Relaxed structures from a DFT study of gaseous Sb(OH)3; name: trihydroxoantimony

They can include metastable forms and fragments. An ion may have rearranged or come apart. Learned potentials proposed many of the starting structures.

The neutral form of Sb(OH)3 (3 H, 3 O and 1 Sb atoms, singlet), relaxed in ωB97X-D3(BJ):
7
pbc="F F F"
Sb -0.851 -0.535 -0.487
O -0.317 -1.206 1.257
H 0.241 -0.594 1.75
O 0.941 -0.042 -1.107
H 1.53 -0.78 -1.287
O -1.178 1.32 -0.033
H -0.366 1.837 -0.092

The cation of Sb(OH)3 (3 H, 3 O and 1 Sb atoms, charge +1, doublet), relaxed in ωB97X-D3(BJ):
7
pbc="F F F"
Sb -0.486 -0.279 -0.271
O 0.1 -1.102 1.328
H -0.491 -1.102 2.097
O 1.074 -0.196 -1.338
H 1.523 -1.024 -1.574
O -0.787 1.521 0.228
H -0.932 2.181 -0.469

The anion of Sb(OH)3 (3 H, 3 O and 1 Sb atoms, charge -1, doublet), relaxed in ωB97X-D3(BJ):
7
pbc="F F F"
Sb -0.791 -0.045 0.437
O -0.151 -1.55 1.742
H 0.703 -1.85 1.416
O 0.9 -0.536 -0.513
H 0.973 0.178 -1.159
O -0.649 1.487 -1.137
H -0.985 2.315 -0.786
